Relaxed structures from a DFT study of the aqueous cleavage of the Si-O bond of SiF3-OSi(OH)3 (a cluster model of SiO2) by water (helped by F⁻); 3 further explicit waters

They can include metastable forms and fragments. Learned potentials proposed many of the starting structures.

The reactants' complex (4 F, 11 H, 8 O and 2 Si atoms, charge -1, singlet), relaxed in B3LYP-D4 in a continuum of water:
25
pbc="F F F"
O -0.626 -1.578 0.447
Si -0.262 -0.903 -0.979
O -1.546 -0.336 -1.801
O 0.868 0.269 -0.847
O 0.35 -2.118 -1.922
Si 1.591 -2.789 -2.626
F 2.765 -3.114 -1.611
F 2.215 -1.878 -3.764
F 1.18 -4.158 -3.309
O -2.74 1.399 -0.112
F -1.975 -0.078 1.952
O 2.175 0.485 1.449
O -0.079 1.557 2.532
O -0.278 2.805 0.027
H -1.171 -1.016 1.095
H -2.09 0.326 -1.289
H 1.427 0.286 -0.016
H -2.568 0.868 0.709
H -2.008 2.055 -0.108
H 1.409 0.842 1.967
H 2.395 -0.361 1.868
H -0.844 0.922 2.395
H -0.163 1.905 3.432
H 0.159 2.075 -0.453
H -0.182 2.536 0.967

The products' complex (4 F, 11 H, 8 O and 2 Si atoms, charge -1, singlet), relaxed in B3LYP-D4 in a continuum of water:
25
pbc="F F F"
O 1.943 3.367 0.096
Si 1.268 1.888 0.283
O 2.113 0.922 -0.718
O 1.408 1.458 1.859
O -0.331 1.892 -0.08
Si 0.334 -2.31 0.525
F -0.006 -3.459 -0.673
F 0.683 -1.17 1.756
F 0.592 -3.511 1.607
O -2.037 0.526 1.564
F -2.322 -1.441 -1.765
O -1.187 0.992 -2.433
O 1.63 -1.709 -0.351
O -1.216 -1.695 0.362
H 1.471 4.14 0.439
H 1.98 -0.054 -0.609
H 1.133 0.536 2.042
H -1.774 0.643 2.489
H -1.59 0.113 -2.27
H -0.624 1.585 -0.986
H -0.452 0.822 -3.042
H 1.777 -2.166 -1.193
H -1.448 1.127 1.048
H -1.479 -0.904 0.915
H -1.865 -1.593 -0.866

An intermediate (4 F, 11 H, 8 O and 2 Si atoms, charge -1, singlet), relaxed in B3LYP-D4 in a continuum of water:
25
pbc="F F F"
O 0.646 -1.803 -2.335
Si 0.765 -0.712 -1.133
O 1.846 0.376 -1.685
O 1.25 -1.471 0.234
O -0.644 0.058 -0.825
Si -2.11 0 -0.105
F -2.11 1.696 0.143
F -2.256 -1.698 -0.261
F -2.245 -0.188 1.513
O 1.028 0.018 2.477
F -3.449 0.17 -1.021
O 0.099 2.452 1.535
O -1.412 -3.551 -2.071
O 2.218 2.595 -0.208
H -0.052 -2.503 -2.265
H 2.007 1.193 -1.14
H -0.087 3.171 2.158
H 1.89 0.182 2.889
H -1.857 -2.999 -1.394
H 1.193 -0.95 1.079
H -0.74 2.289 1.052
H -1.182 -4.374 -1.612
H 1.476 2.607 0.444
H 3.023 2.532 0.329
H 0.702 0.909 2.203

An intermediate (4 F, 11 H, 8 O and 2 Si atoms, charge -1, singlet), relaxed in B3LYP-D4 in a continuum of water:
25
pbc="F F F"
O 1.625 -0.075 1.749
Si 1.881 0.532 0.261
O 1.572 2.149 0.178
O 3.469 0.349 -0.092
O 0.885 -0.095 -0.853
Si 0.483 -1.588 -1.452
F 1.832 -2.33 -0.702
F 1.09 -2.031 -2.908
F -0.864 -0.92 -2.266
O -2.527 0.806 -0.908
F -0.857 -0.23 2.636
O -1.081 2.992 -0.066
O -0.573 -2.579 -0.604
O -2.264 -1.074 0.941
H 0.699 -0.132 2.093
H 2.046 2.74 0.782
H 3.836 -0.548 -0.073
H -1.932 0.317 -1.511
H -2.005 1.593 -0.614
H -0.141 2.72 0.039
H -1.363 3.253 0.824
H -0.125 -3.203 -0.013
H -1.719 -1.707 0.407
H -1.516 -0.622 1.851
H -2.45 -0.319 0.303

An intermediate (4 F, 11 H, 8 O and 2 Si atoms, charge -1, singlet), relaxed in B3LYP-D4 in a continuum of water:
25
pbc="F F F"
O -0.986 2.894 0.875
Si 0.234 1.821 0.645
O 1.185 2.504 -0.501
O 1.124 1.633 2.024
O -0.335 0.392 0.176
Si -0.564 -1.211 0.697
F -1.002 -1.669 -0.9
F 0.033 -0.863 2.27
F -0.642 -2.84 1.134
O 2.198 0.139 -1.592
F -2.977 1.254 1.78
O -0.052 -0.246 -3.019
O 1.273 -1.567 0.209
O -2.238 -0.914 1.164
H -1.793 2.472 1.245
H 1.745 1.843 -0.964
H 0.934 0.779 2.457
H 3.031 -0.067 -2.041
H -0.033 -0.841 -3.783
H -0.469 -0.767 -2.296
H 1.476 0.014 -2.265
H 1.459 -2.481 -0.062
H 1.679 -0.955 -0.481
H -2.635 -1.602 1.717
H -2.646 0.274 1.513

An intermediate (4 F, 11 H, 8 O and 2 Si atoms, charge -1, singlet), relaxed in B3LYP-D4 in a continuum of water:
25
pbc="F F F"
O 2.573 0.943 0.793
Si 1.15 1.483 0.237
O 0.081 1.928 1.376
O 1.438 2.772 -0.721
O 0.497 0.21 -0.64
Si 0.762 -1.751 -0.594
F 1.064 -1.666 -2.241
F -0.893 -1.8 -0.829
F 0.878 -3.421 -0.541
O -3.225 0.335 0.418
F -1.256 -0.163 2.111
O -1.686 1.042 -1.674
O 2.41 -1.481 -0.156
O 0.385 -1.674 1.209
H 2.729 -0.006 0.516
H -0.473 1.191 1.758
H 0.717 3.394 -0.899
H -3.747 1.058 0.798
H -1.97 0.554 -2.462
H -0.38 0.463 -1.118
H -2.34 0.805 -0.96
H 3.022 -1.628 -0.891
H -2.524 0.138 1.091
H -0.362 -1.03 1.613
H 1.15 -1.694 1.806
